Relaxed structures: Ccce AuSn4(010) on Fm-3m ScN(100)

1 cell of AuSn4(010) on 4 of ScN(100), with [100] along [011]; the film is strained by −2.2% and −2.5% in the plane and +2.8% along its normal. The learned potential PET-MAD placed the film on the substrate, for up to three pairs of terminations. DFT then relaxed up to 6 Å on each side of the interface, with the rest of the substrate held and the rest of the film rigid, and the same atoms of each slab alone.

The interface (4 Au, 40 N, 40 Sc and 16 Sn atoms), relaxed in r2SCAN+rVV10:
100
Lattice="6.3688 0 0 0 6.3688 0 0 0 46.08" pbc="T T F"
N 0 3.183 6.547
N 3.185 3.183 6.547
N 0 6.367 6.547
N 3.185 6.367 6.547
Sc 1.592 1.591 6.574
Sc 4.777 1.591 6.574
Sc 1.592 4.775 6.574
Sc 4.777 4.775 6.574
Sc 0.003 0 8.747
Sc 3.187 0 8.747
N 1.591 1.591 8.731
N 4.775 1.591 8.731
Sc 0.003 3.185 8.747
Sc 3.187 3.185 8.747
N 1.591 4.775 8.731
N 4.775 4.775 8.731
N 0 0 10.966
N 3.184 0 10.966
Sc 1.592 1.592 10.966
Sc 4.777 1.592 10.966
N 0 3.184 10.966
N 3.184 3.184 10.966
Sc 1.592 4.777 10.966
Sc 4.777 4.777 10.966
Sc 0 0 13.218
Sc 3.184 0 13.218
N 1.592 1.592 13.218
N 4.777 1.592 13.218
Sc 0 3.184 13.218
Sc 3.184 3.184 13.218
N 1.592 4.777 13.218
N 4.777 4.777 13.218
N 0 0 15.47
N 3.184 0 15.47
Sc 1.592 1.592 15.47
Sc 4.777 1.592 15.47
N 0 3.184 15.47
N 3.184 3.184 15.47
Sc 1.592 4.777 15.47
Sc 4.777 4.777 15.47
Sc 0 0 17.722
Sc 3.184 0 17.722
N 1.592 1.592 17.722
N 4.777 1.592 17.722
Sc 0 3.184 17.722
Sc 3.184 3.184 17.722
N 1.592 4.777 17.722
N 4.777 4.777 17.722
N 0 0 19.973
N 3.184 0 19.973
Sc 1.592 1.592 19.973
Sc 4.777 1.592 19.973
N 0 3.184 19.973
N 3.184 3.184 19.973
Sc 1.592 4.777 19.973
Sc 4.777 4.777 19.973
Sc 0 0 22.211
Sc 3.185 0 22.212
N 1.592 1.592 22.21
N 4.777 1.592 22.201
Sc 0 3.185 22.212
Sc 3.185 3.185 22.211
N 1.592 4.777 22.201
N 4.777 4.777 22.215
Sc 1.592 1.592 24.442
Sc 4.776 4.777 24.448
Sc 4.776 1.592 24.459
N 3.186 3.186 24.459
N 6.367 3.187 24.459
Sc 1.592 4.777 24.459
N 3.186 6.367 24.459
N 6.367 6.367 24.459
N 1.592 1.592 26.633
N 4.777 1.592 26.616
N 1.592 4.777 26.616
N 4.776 4.777 26.626
Sc 0.018 0.018 26.653
Sc 3.168 0.018 26.658
Sc 0.016 3.167 26.658
Sc 3.166 3.168 26.653
Au 4.776 4.778 28.856
Sn 3.051 0.11 30.124
Sn 0.13 0.158 30.073
Sn 3.056 3.031 30.078
Sn 0.134 3.079 30.123
Sn 0.529 0.533 32.928
Sn 2.657 2.659 32.933
Sn 5.821 3.73 32.894
Sn 3.729 5.829 32.897
Au 1.59 4.779 34.448
Au 4.777 1.595 34.457
Sn 3.695 3.704 36.04
Sn 5.851 5.849 36.022
Sn 2.657 0.53 36.084
Sn 0.529 2.653 36.075
Sn 6.064 3.243 38.861
Sn 3.262 3.52 38.934
Sn 6.304 6.05 38.912
Sn 3.505 6.324 38.874
Au 1.597 1.6 39.522

The strained slab of Ccce AuSn4(010) alone (4 Au and 16 Sn atoms), relaxed in r2SCAN+rVV10:
20
Lattice="6.3688 0 0 0 6.3688 0 0 0 24" pbc="T T F"
Au 4.778 4.789 6.94
Sn 0.12 0.28 7.594
Sn 3.072 2.929 7.607
Sn 2.935 0.113 7.666
Sn 0.255 3.095 7.662
Sn 5.825 3.729 10.439
Sn 3.722 5.835 10.443
Sn 0.527 0.539 10.473
Sn 2.655 2.658 10.482
Au 4.776 1.598 12.007
Au 1.589 4.782 11.998
Sn 2.655 0.533 13.633
Sn 0.527 2.655 13.625
Sn 3.693 3.706 13.589
Sn 5.849 5.851 13.572
Sn 6.062 3.246 16.411
Sn 3.503 6.327 16.424
Sn 3.26 3.523 16.484
Sn 6.302 6.052 16.461
Au 1.595 1.602 17.071
